Relaxed surfaces of BaS2 (C2/c)

Miller indices refer to the conventional cell with roughly a = 9.3 Å, b = 4.7 Å, c = 9.0 Å, beta = 118.4°. A slab's termination, or an adsorbate's site, needn't be the most stable one. Unless it was free, the lattice is the bulk crystal's, which may come from another functional.

A (10-1) slab (6 Ba and 12 S atoms), relaxed in r2SCAN+rVV10:
18
Lattice="4.7393 0 0 0 9.4006 0 0 0 25.4117" pbc="T T F"
S 3.987 3.768 7.84
S 3.122 8.468 7.84
Ba 0.715 1.078 8.788
Ba 1.655 5.778 8.788
S 3.109 3.12 9.652
S 4 7.82 9.652
S 1.668 1.324 11.832
S 0.702 6.025 11.832
Ba 4.063 3.326 12.706
Ba 3.046 8.027 12.706
S 0.702 0.628 13.579
S 1.668 5.329 13.579
S 3.109 3.533 15.76
S 4 8.234 15.76
Ba 1.655 0.875 16.623
Ba 0.715 5.575 16.623
S 3.987 2.885 17.572
S 3.122 7.585 17.572

A (10-1) slab with H added as an adsorbate (12 Ba, 1 H and 24 S atoms, net moment 1 μB), relaxed in r2SCAN+rVV10 with the first 20 atoms held:
37
Lattice="-9.4785 0 0 -4.7393 -9.4006 0 0 0 25.4117" pbc="T T F"
S -10.23 -5.633 6.59
S -5.491 -5.633 6.59
S -6.357 -0.932 6.59
S -1.618 -0.932 6.59
Ba -13.503 -8.323 7.538
Ba -8.764 -8.323 7.538
Ba -7.824 -3.623 7.538
Ba -3.085 -3.623 7.538
S -11.109 -6.281 8.402
S -6.37 -6.281 8.402
S -10.218 -1.581 8.402
S -5.478 -1.581 8.402
S -12.55 -8.076 10.582
S -7.81 -8.076 10.582
S -8.777 -3.376 10.582
S -4.038 -3.376 10.582
Ba -10.155 -6.074 11.456
Ba -5.416 -6.074 11.456
Ba -6.432 -1.374 11.456
Ba -1.693 -1.374 11.456
S -13.505 -8.775 12.339
S -7.802 -4.064 12.332
S -3.052 -4.095 12.306
S -8.744 -8.69 12.501
S -5.014 -0.873 14.111
S -11.073 -5.87 14.531
S -6.251 -5.813 14.53
S -0.661 -1.196 14.516
Ba -3.974 -3.692 15.338
Ba -12.372 -8.619 15.351
Ba -8.748 -3.877 15.405
Ba -7.602 -8.458 15.48
S -10.151 -6.557 16.307
S -5.253 -6.483 16.272
S -1.518 -1.806 16.353
S -6.481 -2.012 16.675
H -6.776 -2.267 17.965

A (10-1) slab (12 Ba and 24 S atoms), relaxed in r2SCAN+rVV10 with the first 20 atoms held:
36
Lattice="-9.4785 0 0 -4.7393 -9.4006 0 0 0 25.4117" pbc="T T F"
S -10.23 -5.633 6.59
S -5.491 -5.633 6.59
S -6.357 -0.932 6.59
S -1.618 -0.932 6.59
Ba -13.503 -8.323 7.538
Ba -8.764 -8.323 7.538
Ba -7.824 -3.623 7.538
Ba -3.085 -3.623 7.538
S -11.109 -6.281 8.402
S -6.37 -6.281 8.402
S -10.218 -1.581 8.402
S -5.478 -1.581 8.402
S -12.55 -8.076 10.582
S -7.81 -8.076 10.582
S -8.777 -3.376 10.582
S -4.038 -3.376 10.582
Ba -10.155 -6.074 11.456
Ba -5.416 -6.074 11.456
Ba -6.432 -1.374 11.456
Ba -1.693 -1.374 11.456
S -13.516 -8.773 12.329
S -8.78 -8.773 12.327
S -7.811 -4.072 12.33
S -3.071 -4.073 12.329
S -11.107 -5.87 14.507
S -6.368 -5.869 14.506
S -5.475 -1.165 14.506
S -0.743 -1.168 14.507
Ba -12.565 -8.526 15.373
Ba -7.825 -8.524 15.371
Ba -8.768 -3.826 15.373
Ba -4.025 -3.822 15.372
S -10.23 -6.521 16.318
S -5.488 -6.52 16.316
S -6.363 -1.82 16.311
S -1.621 -1.817 16.319

A (10-1) slab with H added as an adsorbate (12 Ba, 1 H and 24 S atoms, net moment 1 μB), relaxed in HSE06+D4 with the first 20 atoms held:
37
Lattice="-9.4785 0 0 -4.7393 -9.4006 0 0 0 25.4117" pbc="T T F"
S -10.23 -5.633 6.59
S -5.491 -5.633 6.59
S -6.357 -0.932 6.59
S -1.618 -0.932 6.59
Ba -13.503 -8.323 7.538
Ba -8.764 -8.323 7.538
Ba -7.824 -3.623 7.538
Ba -3.085 -3.623 7.538
S -11.109 -6.281 8.402
S -6.37 -6.281 8.402
S -10.218 -1.581 8.402
S -5.478 -1.581 8.402
S -12.55 -8.076 10.582
S -7.81 -8.076 10.582
S -8.777 -3.376 10.582
S -4.038 -3.376 10.582
Ba -10.155 -6.074 11.456
Ba -5.416 -6.074 11.456
Ba -6.432 -1.374 11.456
Ba -1.693 -1.374 11.456
S -13.516 -8.784 12.311
S -7.791 -4.073 12.305
S -3.039 -4.102 12.279
S -8.749 -8.673 12.444
S -4.99 -0.893 14.073
S -11.081 -5.867 14.495
S -6.266 -5.81 14.496
S -0.636 -1.189 14.476
Ba -12.343 -8.615 15.284
Ba -3.994 -3.715 15.286
Ba -7.578 -8.467 15.4
Ba -8.771 -3.879 15.359
S -10.119 -6.582 16.226
S -5.232 -6.513 16.189
S -1.547 -1.83 16.263
S -6.499 -2.026 16.57
H -6.765 -2.251 17.869

A (10-1) slab (12 Ba and 24 S atoms), relaxed in HSE06+D4 with the first 20 atoms held:
36
Lattice="-9.4785 0 0 -4.7393 -9.4006 0 0 0 25.4117" pbc="T T F"
S -10.23 -5.633 6.59
S -5.491 -5.633 6.59
S -6.357 -0.932 6.59
S -1.618 -0.932 6.59
Ba -13.503 -8.323 7.538
Ba -8.764 -8.323 7.538
Ba -7.824 -3.623 7.538
Ba -3.085 -3.623 7.538
S -11.109 -6.281 8.402
S -6.37 -6.281 8.402
S -10.218 -1.581 8.402
S -5.478 -1.581 8.402
S -12.55 -8.076 10.582
S -7.81 -8.076 10.582
S -8.777 -3.376 10.582
S -4.038 -3.376 10.582
Ba -10.155 -6.074 11.456
Ba -5.416 -6.074 11.456
Ba -6.432 -1.374 11.456
Ba -1.693 -1.374 11.456
S -13.528 -8.781 12.303
S -8.789 -8.781 12.303
S -7.799 -4.081 12.303
S -3.059 -4.081 12.303
S -11.127 -5.872 14.474
S -6.387 -5.872 14.474
S -5.461 -1.172 14.474
S -0.722 -1.172 14.474
Ba -12.527 -8.543 15.315
Ba -7.788 -8.543 15.315
Ba -8.8 -3.843 15.315
Ba -4.06 -3.843 15.315
S -10.195 -6.559 16.232
S -5.456 -6.559 16.232
S -6.392 -1.858 16.232
S -1.653 -1.858 16.232
